Relaxed point defects in Sr2CaMoO6 (P21/c)

Each is one defect in a periodic cell, named by the atoms that it adds and removes. Nearby atoms may have rearranged, and its site needn't be the most stable one. Unless it was free, the lattice is the bulk crystal's, which may come from another functional.

O in place of one Ca atom (Ca7Mo8O49Sr16, charge -3, atomic moments summing to 0.9 μB), loosely relaxed in r2SCAN:
80
Lattice="-11.4985 0 -0.0012 -5.7213 5.8695 8.1758 5.7213 5.8695 -8.1758" pbc="T T T"
Sr -3.294 5.505 -6.316
Sr 3.023 5.658 -6.24
O -0.626 5.9 -5.934
O -6.061 6.067 -5.904
O -4.777 4.203 -4.474
O 0.978 4.219 -4.483
O 1.541 6.834 -4.48
O -4.14 6.821 -4.157
Ca -2.931 2.936 -4.07
Mo -0.081 5.787 -4.101
Mo -5.745 5.861 -4.065
Ca 2.811 8.738 -4.09
O -7.327 4.756 -3.863
O -1.63 4.755 -3.733
O -6.842 7.398 -3.671
O -0.972 7.447 -3.693
O 0.421 5.566 -2.254
O -5.353 5.608 -2.183
Sr -5.99 3.169 -2.076
Sr -8.641 6.01 -2.127
Sr 0.154 2.921 -1.964
Sr -2.892 6.099 -2.038
Sr -5.807 8.994 -2.046
O -8.896 2.873 -1.922
O -9.197 8.588 -1.893
O -3.352 8.599 -1.925
Sr -0.134 9.259 -1.87
O -3.497 2.786 -1.845
O -7.564 4.513 -0.55
O -1.426 1.875 -0.354
O -7.142 7.662 -0.373
O -7.662 10.343 -0.405
O -1.994 10.363 -0.402
O -7.091 1.785 -0.255
O -1.905 4.51 -0.301
O -1.36 7.697 -0.336
O -9.864 1.47 -0.162
Ca -0.044 5.832 -0.056
Mo -8.704 8.751 -0.056
Mo -2.932 8.786 -0.053
Mo -2.937 2.911 -0.038
Ca -5.823 5.802 0.045
Ca -5.803 11.667 0.014
Mo -8.561 2.965 0.11
O -4.556 9.776 0.247
O -3.974 1.281 0.35
O -10.105 4.101 0.33
O -9.745 7.165 0.32
O -3.949 7.165 0.338
O -10.235 9.779 0.294
O -4.463 4.008 0.388
O -7.642 3.658 1.748
O -9.061 2.034 1.756
Sr -11.504 2.58 1.754
O -8.235 8.844 1.833
O -2.44 8.965 1.805
O -2.495 2.972 1.868
Sr -5.565 2.521 2.049
Sr -2.974 5.564 2.044
Sr -8.702 5.774 2.041
Sr -11.494 8.497 2.021
Sr -5.754 8.558 2.042
O -11.99 5.973 2.207
O -6.261 6.154 2.254
O -10.467 4.242 3.637
O -4.711 4.305 3.627
O -4.226 6.997 3.725
O -9.994 6.94 3.791
Ca -8.56 2.885 3.922
Ca -2.884 8.803 4.032
Mo -11.514 5.785 4.07
Mo -5.767 5.856 4.089
O -13.061 4.712 4.424
O -12.584 7.371 4.406
O -7.301 4.769 4.459
O -6.856 7.442 4.52
O -11.033 5.646 5.927
O -5.24 5.759 5.858
Sr -14.35 6.19 6.137
Sr -8.526 6.157 6.153

O in place of one Mo atom (Ca8Mo7O49Sr16, charge +2, atomic moments summing to 1.7 μB), loosely relaxed in r2SCAN:
80
Lattice="-11.4985 0 -0.0012 -5.7213 5.8695 8.1758 5.7213 5.8695 -8.1758" pbc="T T T"
Ca -5.734 5.881 -8.132
Sr 2.659 5.619 -6.195
Sr -2.946 5.504 -6.107
O -0.504 5.984 -5.988
O -6.406 6.309 -5.753
O -4.677 4.136 -4.522
O 1.062 4.308 -4.441
O 1.447 6.982 -4.426
O -6.476 6.107 -4.312
Mo -0.042 5.855 -4.144
O -7.39 5.01 -3.987
O -1.581 4.737 -3.85
O -1.131 7.417 -3.753
O -7.042 7.287 -3.743
O -4.392 6.993 -3.223
O -4.918 6.137 -2.316
O 0.308 5.722 -2.234
Sr -5.736 3.182 -2.107
Sr -5.739 9.024 -2.059
Sr -0.04 3.15 -2.024
Sr -8.741 6.075 -1.963
Sr -0.117 9.072 -2.041
O -3.283 2.749 -1.875
O -9.081 2.786 -1.879
Sr -2.459 6.077 -1.92
O -9.16 8.611 -1.852
O -3.174 8.872 -1.849
O -7.462 4.485 -0.491
O -7.055 1.835 -0.4
O -7.078 7.719 -0.371
O -7.609 10.377 -0.397
O -1.693 4.406 -0.252
O -1.293 7.719 -0.27
O -1.34 1.796 -0.239
O -1.78 10.429 -0.23
Mo -8.564 2.921 -0.021
Mo -2.908 2.896 -0.021
Ca -11.447 5.887 0.024
Ca -5.744 5.908 -0.024
Mo -8.626 8.801 -0.028
Mo -2.86 8.828 0.024
O -4.404 4.082 0.16
O -3.986 1.359 0.322
O -10.055 4.113 0.25
O -3.905 7.251 0.287
O -4.425 9.9 0.324
O -9.655 1.404 0.437
O -9.654 7.215 0.39
O -10.153 9.907 0.365
O -8.095 3.117 1.821
O -8.14 8.923 1.838
Sr -11.627 3.028 1.857
O -2.602 3.067 1.868
O -2.421 8.951 1.874
Sr -5.654 2.692 1.977
Sr -8.614 5.623 2.048
Sr -2.95 5.619 2.024
Sr -11.459 8.458 1.977
Sr -5.696 8.567 2.047
O -11.968 5.881 2.229
O -6.15 6.048 2.208
O -10.445 4.209 3.707
O -4.716 4.296 3.707
O -9.952 6.909 3.738
O -4.159 6.952 3.785
Ca -8.588 2.954 4.073
Ca -2.965 2.952 4.1
Mo -11.477 5.824 4.095
Mo -5.727 5.876 4.087
Ca -8.56 8.724 4.078
Ca -2.856 8.779 4.071
O -13.013 4.693 4.434
O -7.285 4.788 4.365
O -12.531 7.399 4.442
O -6.752 7.449 4.459
O -10.983 5.666 5.923
O -5.289 5.717 5.959
Sr -14.311 6.114 6.078
Sr -8.517 6.038 6.161
Ca -11.512 5.848 8.131

O in place of one Mo atom (Ca8Mo7O49Sr16, charge -2, atomic moments summing to 1.7 μB), loosely relaxed in r2SCAN:
80
Lattice="-11.4985 0 -0.0012 -5.7213 5.8695 8.1758 5.7213 5.8695 -8.1758" pbc="T T T"
Ca -0.048 5.887 -8.136
O -6.248 5.821 -6.222
Sr 2.889 5.593 -6.092
Sr -3.092 5.484 -6.021
O -0.564 6.027 -5.916
O 1.033 4.296 -4.507
O -3.974 7.09 -4.496
O 1.544 6.97 -4.435
O -4.393 4.232 -4.096
Mo -0.011 5.871 -4.094
O -7.458 4.582 -3.877
O -1.463 4.708 -3.694
O -1.056 7.434 -3.689
O -6.838 7.524 -3.63
O -5.971 6.373 -3.546
Sr -3.042 6.051 -2.311
Sr -5.792 3.368 -2.204
O 0.526 5.749 -2.237
O -5.616 6.184 -2.174
Sr -8.533 6.109 -2.139
Sr -0.046 3.275 -1.966
Sr 0 8.972 -2.013
O -9.131 2.754 -1.863
O -9.004 8.669 -1.883
O -3.425 8.65 -1.906
Sr -5.824 9.113 -1.949
O -3.37 2.658 -1.815
O -1.429 7.612 -0.453
O -1.779 10.277 -0.466
O -1.318 1.821 -0.371
O -7.042 1.902 -0.353
O -7.62 4.536 -0.43
O -1.846 4.505 -0.441
O -7.601 10.382 -0.308
O -7.015 7.765 -0.229
Mo -2.874 8.747 -0.068
Mo -8.626 2.925 -0.004
Mo -2.845 2.911 -0.023
Ca -0.014 5.899 -0.005
Mo -8.631 8.752 0.019
Ca -5.823 5.859 0.084
O -9.585 7.122 0.208
O -4.426 9.92 0.235
O -10.211 3.974 0.338
O -4.41 4.061 0.261
O -3.992 7.203 0.33
O -10.195 9.79 0.339
O -9.596 1.317 0.371
O -3.922 1.356 0.444
O -2.347 3.076 1.828
O -8.113 3.16 1.83
O -2.508 8.888 1.795
O -8.184 8.856 1.883
Sr -5.675 2.649 1.953
Sr -8.77 5.619 1.998
Sr -2.863 5.613 1.958
Sr -5.665 8.554 1.959
Sr -11.385 2.347 2.133
O -11.903 6.165 2.225
O -6.337 6.034 2.273
Sr -11.594 9.246 2.414
O -4.713 4.247 3.569
O -4.187 6.905 3.61
O -10.471 4.292 3.669
O -9.842 6.85 3.894
Ca -2.895 2.987 4.047
Mo -11.475 5.896 4.036
Ca -8.562 3.025 4.089
Mo -5.708 5.84 4.097
Ca -8.503 8.691 4.142
Ca -2.958 8.703 4.066
O -13.05 4.8 4.324
O -7.236 4.782 4.531
O -12.519 7.475 4.475
O -6.637 7.409 4.618
O -5.03 5.571 5.859
O -11.13 5.705 5.962
Sr -14.132 6.132 6.145
Sr -8.67 6.043 6.184
Ca -5.679 5.839 8.047

O in place of one Mo atom (Ca8Mo7O49Sr16, charge -4), loosely relaxed in r2SCAN:
80
Lattice="-11.4985 0 -0.0012 -5.7213 5.8695 8.1758 5.7213 5.8695 -8.1758" pbc="T T T"
O -5.985 6.167 -6.359
Sr 3.178 5.83 -6.203
O -0.697 5.949 -5.952
Sr -3.663 5.613 -5.744
O 1.421 6.945 -4.633
O -4.657 3.904 -4.421
O 0.945 4.25 -4.412
O -6.886 5.835 -4.155
Mo -0.071 5.86 -4.189
O -4.176 7.342 -4.23
O -1.59 4.759 -3.716
O -7.338 7.147 -3.663
O -1.019 7.484 -3.722
O -7.65 4.792 -3.458
Sr -5.571 8.234 -2.385
Sr -5.722 3.652 -2.305
O 0.399 5.807 -2.254
Sr -2.832 6.177 -2.133
Sr -0.016 3.332 -2.014
O -9.041 2.837 -1.913
O -9.129 8.631 -1.876
Sr -0.085 9.014 -1.931
O -3.383 2.789 -1.834
O -5.107 5.938 -1.833
Sr -8.714 6.151 -1.782
O -3.221 8.741 -1.773
O -1.338 1.858 -0.453
O -6.956 1.94 -0.393
O -7.654 10.44 -0.4
O -1.788 10.455 -0.402
O -1.84 4.528 -0.349
O -7.555 4.575 -0.291
O -7.085 7.753 -0.311
O -1.342 7.723 -0.209
Mo -8.534 2.928 -0.051
Mo -2.869 2.928 -0.022
Ca -0.024 5.885 -0.002
Mo -8.594 8.905 -0.008
Ca -5.79 11.687 0.014
Mo -2.861 8.887 0.084
O -10.151 4.039 0.24
Ca -5.724 5.881 0.172
O -3.937 1.332 0.34
O -9.52 1.362 0.26
O -10.227 9.83 0.256
O -9.689 7.205 0.357
O -4.362 9.992 0.442
O -4.347 4.035 0.454
O -3.916 7.374 0.59
O -2.326 2.935 1.845
O -8.135 3.13 1.823
O -8.172 8.934 1.83
Sr -5.708 2.576 1.92
O -2.25 9.162 1.893
Sr -2.819 5.545 2.049
Sr -8.783 5.601 1.981
Sr -5.721 8.611 2.025
Sr -11.313 2.574 2.072
Sr -11.374 8.518 2.064
O -11.87 5.986 2.215
O -6.403 6.157 2.339
O -4.744 4.299 3.463
O -4.157 6.962 3.642
O -10.399 4.29 3.693
O -9.856 6.833 3.863
Ca -2.885 8.799 4.014
Ca -3.009 2.931 4.065
Ca -8.483 3.023 4.079
Mo -11.458 5.802 4.116
Mo -5.7 5.88 4.095
Ca -8.551 8.728 4.099
O -13.073 4.724 4.274
O -12.523 7.409 4.389
O -7.193 4.826 4.609
O -6.647 7.447 4.655
O -4.938 5.57 5.812
O -11.135 5.635 5.955
Sr -14.095 6.202 6.062
Sr -8.665 6.121 6.169
Ca -5.63 5.922 7.951

O in place of one Mo atom (Ca8Mo7O49Sr16, charge -6), loosely relaxed in r2SCAN:
80
Lattice="-11.4985 0 -0.0012 -5.7213 5.8695 8.1758 5.7213 5.8695 -8.1758" pbc="T T T"
O -6.015 5.679 -6.335
Sr -3.214 5.497 -6.001
Sr 3.135 5.68 -5.88
O -0.646 5.928 -5.92
O 1.415 7.033 -4.572
O -3.897 7.15 -4.55
O 1.053 4.296 -4.525
O -7.313 7.216 -4.193
O -4.31 4.221 -4.064
Mo -0.003 5.858 -4.08
O -7.461 4.492 -3.854
O -6.656 8.498 -3.856
O -1.03 7.414 -3.66
O -1.427 4.67 -3.632
Sr -3.354 5.99 -2.545
O 0.649 5.744 -2.268
Sr -5.814 3.597 -2.239
Sr -8.197 6.092 -2.23
Sr -0.031 8.938 -1.972
Sr -0.024 3.3 -1.928
O -5.619 6.1 -1.867
O -9.002 8.609 -1.873
O -3.281 8.616 -1.867
O -3.396 2.623 -1.802
O -9.128 2.684 -1.843
Sr -5.67 8.676 -1.771
O -1.78 10.305 -0.465
O -1.3 1.807 -0.359
O -7.646 4.505 -0.394
O -1.839 4.48 -0.443
O -7.003 1.871 -0.331
O -1.364 7.626 -0.312
O -7.606 10.324 -0.277
Ca 0.003 5.867 -0.063
O -7.071 7.703 -0.062
Mo -8.609 2.911 0.017
Mo -2.844 2.889 -0.019
Mo -8.676 8.724 0.028
Mo -2.821 8.759 0.003
Ca -5.759 11.673 0.054
Ca -5.8 5.8 0.224
O -9.628 7.099 0.229
O -10.252 9.729 0.247
O -4.419 9.886 0.242
O -9.539 1.267 0.339
O -10.221 3.921 0.337
O -4.418 3.99 0.299
O -3.889 1.265 0.424
O -4.007 7.282 0.442
O -2.411 3.09 1.804
O -8.072 3.178 1.825
O -2.432 8.943 1.835
Sr -5.664 2.514 1.903
Sr -2.799 5.636 1.902
O -8.285 8.874 1.918
Sr -8.891 5.62 2.002
Sr -5.721 8.61 2.007
O -11.823 6.153 2.169
Sr -11.348 2.19 2.251
O -6.546 6.154 2.393
Sr -11.536 9.233 2.501
O -4.818 4.298 3.38
O -4.263 6.937 3.504
O -10.421 4.373 3.625
O -9.843 6.861 3.949
Ca -2.976 3.07 4.045
Mo -11.518 5.87 4.03
Ca -8.532 3.006 4.081
O -13.256 5.1 4.123
Mo -5.714 5.843 4.095
Ca -2.934 8.695 4.097
Ca -8.477 8.648 4.173
O -12.382 7.539 4.502
O -7.195 4.774 4.67
O -6.603 7.395 4.785
O -4.861 5.481 5.788
O -11.253 5.502 5.936
Sr -8.77 6.004 6.207
Sr -14.013 6.139 6.208
Ca -5.648 5.841 7.948

O in place of one Mo atom (Ca8Mo7O49Sr16, charge +3, atomic moments summing to 0.8 μB), loosely relaxed in r2SCAN:
80
Lattice="-11.4985 0 -0.0012 -5.7213 5.8695 8.1758 5.7213 5.8695 -8.1758" pbc="T T T"
Sr -2.897 5.663 -6.299
Sr 2.633 5.78 -6.141
O -0.43 5.913 -6.006
O -6.381 6.307 -5.785
O -4.389 4.418 -4.682
O 1.215 4.373 -4.487
O 1.404 7.051 -4.383
O -6.368 6.115 -4.329
Mo -0.022 5.824 -4.134
O -7.192 4.962 -3.954
O -1.378 4.544 -3.815
O -7.022 7.257 -3.758
O -1.267 7.275 -3.827
O -4.353 7.322 -2.846
O 0.341 5.76 -2.236
Sr -0.074 8.958 -2.122
Sr -6.02 9.063 -2.054
Sr 0.036 3.095 -2
Sr -5.817 3.214 -2.014
Sr -2.523 5.825 -2.006
Sr -8.71 5.975 -1.982
O -4.933 6.321 -2.049
O -3.623 8.428 -1.993
O -8.933 2.949 -1.948
O -3.352 2.909 -1.87
O -9.003 8.553 -1.859
O -1.886 10.195 -0.697
O -7.098 1.799 -0.359
O -7.421 4.496 -0.355
O -1.464 7.608 -0.43
O -7.659 10.42 -0.356
O -1.438 1.688 -0.31
O -1.63 4.329 -0.226
O -7.051 7.802 -0.145
Mo -8.592 2.942 -0.044
Mo -2.922 2.896 -0.017
Ca -11.488 5.911 0.012
Mo -8.668 8.799 -0.011
Ca -0.075 11.638 -0.024
Ca -5.692 5.98 0.079
O -9.784 1.445 0.22
O -10.052 4.148 0.212
Mo -2.802 8.781 0.208
O -10.249 9.843 0.249
O -4.047 1.392 0.275
O -4.366 4.124 0.258
O -4.326 9.902 0.319
O -9.665 7.201 0.374
O -3.887 7.339 0.661
Sr -11.607 2.98 1.779
O -8.202 2.99 1.821
O -2.112 9.182 1.828
O -2.573 2.973 1.866
O -8.335 9.017 1.9
Sr -5.707 2.693 1.969
Sr -8.609 5.591 2.019
Sr -2.948 5.528 2.122
Sr -11.214 8.491 2.117
Sr -5.813 8.675 2.094
O -11.976 5.971 2.223
O -6.191 6.104 2.273
O -10.486 4.217 3.635
O -4.719 4.28 3.674
O -9.902 6.881 3.757
O -4.155 6.957 3.844
Ca -8.616 2.971 4.046
Ca -2.799 8.779 3.991
Ca -2.952 2.946 4.085
Mo -11.471 5.82 4.069
Mo -5.73 5.862 4.11
Ca -8.554 8.721 4.117
O -13.056 4.745 4.394
O -7.287 4.734 4.369
O -12.46 7.458 4.432
O -6.775 7.399 4.55
O -11.02 5.623 5.899
O -5.262 5.64 5.953
Sr -8.568 6.111 6.061
Sr -14.323 6.165 6.076
Ca -11.487 5.819 8.102

O in place of one Mo atom (Ca8Mo7O49Sr16, charge +1, atomic moments summing to 0.8 μB), loosely relaxed in r2SCAN:
80
Lattice="-11.4985 0 -0.0012 -5.7213 5.8695 8.1758 5.7213 5.8695 -8.1758" pbc="T T T"
Ca -5.712 5.893 -8.137
Sr 2.682 5.622 -6.201
O -0.608 5.993 -5.965
Sr -3.162 5.455 -5.861
O -6.398 6.316 -5.748
O -4.664 4.034 -4.458
O 1.416 6.982 -4.467
O 1.056 4.32 -4.449
O -6.486 6.091 -4.308
Mo -0.073 5.855 -4.157
Ca 2.754 8.809 -4.069
O -7.452 5.03 -3.993
O -1.576 4.709 -3.795
O -7.039 7.278 -3.732
O -1.158 7.414 -3.731
O -4.358 7.007 -3.295
O -4.883 6.128 -2.389
Sr -5.677 3.311 -2.282
O 0.308 5.75 -2.235
Sr -5.739 9.002 -2.074
Sr -0.064 3.191 -2.015
Sr -0.116 9.064 -2.05
O -3.263 2.706 -1.867
O -9.11 2.769 -1.876
Sr -8.749 6.096 -1.943
Sr -2.464 6.082 -1.911
O -9.186 8.6 -1.846
O -3.171 8.939 -1.837
O -7.471 4.504 -0.494
O -7.582 10.344 -0.496
O -7.05 1.875 -0.435
O -7.085 7.694 -0.404
O -1.314 7.724 -0.286
O -1.333 1.793 -0.233
O -1.693 4.413 -0.245
O -1.76 10.447 -0.202
Ca -5.735 5.913 -0.056
Mo -8.556 2.919 -0.029
Mo -2.91 2.886 -0.025
Ca -11.439 5.917 0.033
Mo -8.605 8.828 -0.016
Mo -2.849 8.849 0.025
O -4.382 4.098 0.14
O -10.056 4.13 0.239
O -4.003 1.364 0.344
O -3.908 7.267 0.275
O -4.417 9.932 0.347
O -9.651 7.242 0.414
O -10.124 9.936 0.403
O -9.645 1.418 0.487
Sr -11.62 3.026 1.844
O -8.086 3.139 1.819
O -8.069 8.948 1.813
O -2.601 3.055 1.868
O -2.416 8.95 1.879
Sr -5.659 2.71 1.964
Sr -8.599 5.603 1.995
Sr -2.939 5.61 2.028
Sr -5.655 8.554 2.039
Sr -11.416 8.514 2.07
O -11.951 5.878 2.238
O -6.14 6.047 2.194
O -10.482 4.15 3.724
O -4.717 4.285 3.69
O -9.903 6.805 3.764
O -4.137 6.94 3.774
Ca -8.601 2.947 4.07
Mo -11.467 5.802 4.103
Mo -5.724 5.872 4.081
Ca -8.584 8.693 4.056
Ca -2.855 8.785 4.078
O -13.025 4.683 4.42
O -7.284 4.792 4.359
O -12.512 7.395 4.434
O -6.71 7.439 4.469
O -11.013 5.637 5.937
O -5.266 5.688 5.955
Sr -14.296 6.11 6.052
Sr -8.546 6.004 6.169
Ca -11.551 5.852 8.153

O in place of one Mo atom (Ca8Mo7O49Sr16, charge -1, atomic moments summing to 2.6 μB), loosely relaxed in r2SCAN:
80
Lattice="-11.4985 0 -0.0012 -5.7213 5.8695 8.1758 5.7213 5.8695 -8.1758" pbc="T T T"
Ca -0.037 5.896 -8.136
O -6.071 5.71 -6.13
Sr -3.169 5.494 -6.042
Sr 2.958 5.596 -6.046
O -0.597 6.029 -5.921
O 1.014 4.291 -4.491
O 1.526 6.952 -4.454
O -4.632 4.106 -4.39
O -3.984 7.096 -4.45
Mo -0.033 5.865 -4.118
O -7.534 4.65 -3.79
O -1.547 4.749 -3.725
O -1.053 7.454 -3.686
O -6.816 7.484 -3.582
O -5.902 6.369 -3.533
Sr -5.849 3.365 -2.244
O 0.461 5.739 -2.241
O -5.49 6.141 -2.182
Sr -2.899 6.162 -2.175
Sr -8.593 6.119 -2.073
Sr -0.069 3.25 -1.993
Sr -0.002 9.005 -2.023
O -9.118 2.781 -1.872
O -9.028 8.626 -1.891
O -3.351 8.7 -1.878
Sr -5.79 9.087 -1.941
O -3.388 2.739 -1.828
O -1.334 1.801 -0.361
O -7.044 1.897 -0.372
O -7.6 4.537 -0.421
O -1.845 4.503 -0.417
O -1.365 7.686 -0.362
O -7.553 10.356 -0.372
O -1.802 10.353 -0.382
O -7.051 7.713 -0.255
Mo -8.611 2.931 -0.017
Mo -2.869 2.916 -0.001
Ca -0.023 5.864 -0.001
Mo -8.609 8.777 -0.006
Mo -2.884 8.797 -0.029
Ca -5.786 5.848 0.064
O -10.165 9.853 0.233
O -10.194 3.992 0.331
O -9.674 7.201 0.308
O -3.953 7.219 0.329
O -4.443 9.899 0.28
O -9.616 1.335 0.361
O -3.914 1.357 0.444
O -4.391 4.052 0.353
O -8.133 3.141 1.826
O -2.313 3.06 1.841
O -2.466 8.924 1.831
O -8.18 8.898 1.856
Sr -5.693 2.652 1.993
Sr -8.754 5.622 2.005
Sr -2.873 5.596 1.984
Sr -5.699 8.547 1.999
Sr -11.496 8.734 2.049
Sr -11.341 2.447 2.133
O -6.308 6.016 2.25
O -11.932 6.124 2.234
O -4.699 4.26 3.622
O -4.202 6.918 3.624
O -10.452 4.295 3.662
O -9.892 6.904 3.843
Ca -8.549 3.031 4.089
Ca -2.881 2.951 4.053
Mo -11.478 5.868 4.07
Mo -5.721 5.851 4.081
Ca -8.555 8.739 4.116
Ca -2.946 8.7 4.055
O -13.026 4.757 4.373
O -7.247 4.802 4.505
O -12.552 7.43 4.483
O -6.703 7.437 4.54
O -5.103 5.651 5.879
O -11.065 5.697 5.957
Sr -14.182 6.126 6.143
Sr -8.613 6.101 6.166
Ca -5.674 5.857 8.056

O in place of one Mo atom (Ca8Mo7O49Sr16, charge -3, atomic moments summing to 0.9 μB), loosely relaxed in r2SCAN:
80
Lattice="-11.4985 0 -0.0012 -5.7213 5.8695 8.1758 5.7213 5.8695 -8.1758" pbc="T T T"
Ca -0.051 5.877 -8.119
O -6.21 5.84 -6.244
Sr -3.147 5.512 -5.955
Sr 2.939 5.613 -6.048
O -0.593 6.044 -5.909
O 1.003 4.292 -4.527
O -3.927 7.146 -4.493
O 1.549 6.963 -4.445
Mo -0.017 5.874 -4.096
O -4.385 4.22 -4.045
O -7.511 4.563 -3.814
O -1.473 4.719 -3.683
O -6.858 7.515 -3.669
O -1.014 7.451 -3.672
O -6.02 6.341 -3.563
Sr -3.127 6.068 -2.414
Sr -5.832 3.399 -2.214
O 0.542 5.731 -2.241
Sr -8.52 6.098 -2.169
O -5.663 6.203 -2.181
Sr -0.045 3.29 -1.969
Sr 0.002 8.985 -1.999
Sr -5.817 9.093 -1.97
O -9.003 8.679 -1.883
O -3.413 8.679 -1.899
O -3.398 2.618 -1.808
O -9.154 2.707 -1.848
O -7.622 4.534 -0.459
O -1.847 4.492 -0.451
O -1.762 10.276 -0.464
O -1.322 1.811 -0.414
O -7.03 1.905 -0.357
O -1.424 7.613 -0.443
O -7.602 10.377 -0.3
O -7.014 7.768 -0.226
Mo -2.865 8.748 -0.063
Mo -8.624 2.924 -0.002
Mo -2.838 2.897 -0.035
Ca -0.014 5.897 -0.022
Mo -8.637 8.758 0.029
Ca -5.827 5.853 0.084
O -9.584 7.118 0.197
O -4.426 9.921 0.235
O -10.207 3.974 0.342
O -4.407 4.057 0.256
O -3.993 7.202 0.328
O -10.204 9.779 0.338
O -9.57 1.314 0.398
O -3.916 1.334 0.455
O -2.342 3.049 1.819
O -8.083 3.204 1.812
O -2.508 8.905 1.797
Sr -5.664 2.64 1.94
Sr -2.854 5.59 1.934
O -8.194 8.846 1.89
Sr -8.785 5.626 1.987
Sr -5.669 8.549 1.951
Sr -11.328 2.305 2.202
O -11.889 6.133 2.216
O -6.361 6.029 2.272
Sr -11.611 9.341 2.479
O -4.721 4.241 3.545
O -4.179 6.89 3.56
O -10.464 4.294 3.697
O -9.837 6.834 3.908
Ca -2.906 2.988 4.041
Mo -11.475 5.896 4.031
Ca -8.533 3.03 4.076
Mo -5.695 5.848 4.094
Ca -2.975 8.713 4.08
Ca -8.505 8.681 4.155
O -13.058 4.795 4.309
O -12.517 7.466 4.464
O -7.214 4.81 4.575
O -6.597 7.436 4.6
O -4.981 5.577 5.841
O -11.165 5.692 5.971
Sr -8.707 6.008 6.21
Sr -14.091 6.13 6.153
Ca -5.662 5.855 8.029

O in place of one Mo atom (Ca8Mo7O49Sr16, charge -5, atomic moments summing to 0.9 μB), loosely relaxed in r2SCAN:
80
Lattice="-11.4985 0 -0.0012 -5.7213 5.8695 8.1758 5.7213 5.8695 -8.1758" pbc="T T T"
O -6.043 5.688 -6.344
Sr -3.233 5.507 -6.023
Sr 3.055 5.663 -6.046
O -0.661 5.934 -5.921
O 1.394 7.046 -4.597
O -3.928 7.152 -4.576
O 1.059 4.319 -4.514
O -7.489 7.018 -4.215
O -4.344 4.189 -4.098
Mo -0.021 5.875 -4.088
O -7.438 4.579 -3.86
O -6.637 8.085 -3.862
O -1.051 7.418 -3.659
O -1.433 4.673 -3.637
Sr -3.387 5.982 -2.577
O 0.63 5.773 -2.262
Sr -5.785 3.582 -2.223
Sr -8.288 6.088 -2.091
Sr -0.014 8.925 -1.981
O -9.094 2.778 -1.858
Sr -0.032 3.315 -1.922
O -5.645 6.065 -1.885
O -8.97 8.583 -1.886
O -3.32 8.574 -1.851
O -3.36 2.684 -1.8
Sr -5.71 8.794 -1.821
O -1.809 10.315 -0.47
O -1.822 4.497 -0.4
O -1.304 1.809 -0.344
O -7.008 1.89 -0.344
O -7.623 4.525 -0.321
O -1.334 7.67 -0.283
O -7.615 10.348 -0.328
O -7.021 7.75 -0.082
Mo -8.601 2.919 0.016
Mo -2.838 2.922 -0.002
Ca 0.01 5.891 -0.041
Mo -8.645 8.743 0.031
Mo -2.832 8.745 -0.006
Ca -5.769 11.694 0.053
Ca -5.769 5.834 0.214
O -9.572 7.087 0.226
O -10.239 9.718 0.235
O -4.434 9.888 0.241
O -9.559 1.286 0.3
O -10.214 3.943 0.339
O -4.398 4.006 0.335
O -3.905 1.297 0.406
O -3.969 7.268 0.483
O -2.37 3.068 1.833
O -8.101 3.15 1.837
O -2.451 8.984 1.843
Sr -5.683 2.54 1.915
O -8.254 8.893 1.904
Sr -8.854 5.591 2.012
Sr -2.791 5.624 1.97
Sr -5.698 8.627 2.007
Sr -11.326 2.223 2.143
O -11.82 6.157 2.202
O -6.497 6.172 2.397
Sr -11.532 9.219 2.425
O -4.775 4.308 3.391
O -4.22 6.95 3.593
O -10.466 4.313 3.651
Mo -11.485 5.868 4.049
O -9.824 6.834 3.957
Ca -8.551 2.993 4.095
Ca -2.984 3.052 4.054
Mo -5.712 5.844 4.112
Ca -2.935 8.747 4.08
O -13.172 4.957 4.197
Ca -8.471 8.66 4.157
O -12.444 7.517 4.483
O -7.189 4.762 4.645
O -6.614 7.378 4.808
O -4.87 5.455 5.799
O -11.2 5.562 5.954
Sr -8.716 6.063 6.216
Sr -14.048 6.18 6.164
Ca -5.659 5.83 7.932

Sr in place of one O atom (Ca8Mo8O47Sr17, charge +2), loosely relaxed in r2SCAN:
80
Lattice="-11.4985 0 -0.0012 -5.7213 5.8695 8.1758 5.7213 5.8695 -8.1758" pbc="T T T"
Ca -5.774 5.884 -8.129
Sr 2.785 5.562 -6.089
Sr -2.824 5.43 -6.039
O -6.275 6.067 -5.956
O -0.401 6.049 -5.896
O -4.651 4.338 -4.503
O -4.166 6.979 -4.457
O 1.008 4.261 -4.412
O 1.578 6.954 -4.325
Mo -5.687 5.881 -4.177
Ca -2.9 3.001 -4.057
Mo 0.023 5.879 -4.019
Ca -8.682 2.959 -3.896
O -7.249 4.745 -3.903
O -6.773 7.518 -3.813
O -1.561 4.812 -3.71
O -1.04 7.432 -3.628
O -5.359 5.816 -2.307
Sr -8.321 6.316 -2.325
Sr -0.287 3.097 -2.215
Sr -5.711 3.226 -2.146
O 0.605 5.579 -2.111
Sr -2.92 6.231 -2.104
Sr -0.05 9.13 -2.075
Sr -5.823 9.008 -1.976
O -3.193 2.733 -1.861
O -3.347 8.817 -1.915
O -9.092 8.741 -1.848
O -9.395 2.605 -1.533
O -7.509 4.438 -0.741
O -6.823 1.734 -0.626
O -1.815 4.557 -0.365
O -7.15 7.633 -0.36
O -1.341 7.961 -0.412
O -7.583 10.341 -0.257
O -1.195 1.973 -0.173
O -1.94 10.504 -0.202
Sr -9.626 4.758 -0.122
Ca -5.811 5.793 -0.052
Mo -2.856 2.931 0.003
Ca -0.368 6.192 -0.048
Mo -8.665 8.759 0.026
Mo -2.963 8.875 -0.017
Ca -5.712 11.693 0.007
Mo -8.4 2.372 0.081
O -4.418 4.002 0.212
O -3.898 7.202 0.198
O -3.847 1.327 0.347
O -4.542 9.846 0.283
O -9.712 7.121 0.417
O -10.2 9.823 0.382
O -9.657 1.197 0.718
O -8.083 3.25 1.687
O -2.551 3.146 1.887
O -8.124 8.773 1.9
O -2.599 8.865 1.884
Sr -3.013 5.683 2.03
Sr -5.523 2.699 2.063
Sr -5.628 8.526 2.054
Sr -11.583 8.634 2.108
Sr -11.644 2.698 2.206
O -5.964 5.966 2.215
O -12.044 6.097 2.18
Sr -8.42 6.116 2.44
O -10.294 4.496 3.383
O -4.647 4.289 3.825
O -4.19 7.001 3.905
O -10.084 7.168 3.857
Ca -8.594 2.996 3.976
Mo -11.49 5.884 4.048
Ca -14.362 2.95 4.096
Mo -5.68 5.858 4.122
O -12.933 4.656 4.335
O -6.912 7.364 4.292
O -7.254 4.769 4.387
O -12.653 7.353 4.487
O -10.988 5.581 5.86
O -5.326 5.774 5.99
Sr -14.286 5.881 6.012
Sr -8.581 6.054 6.167
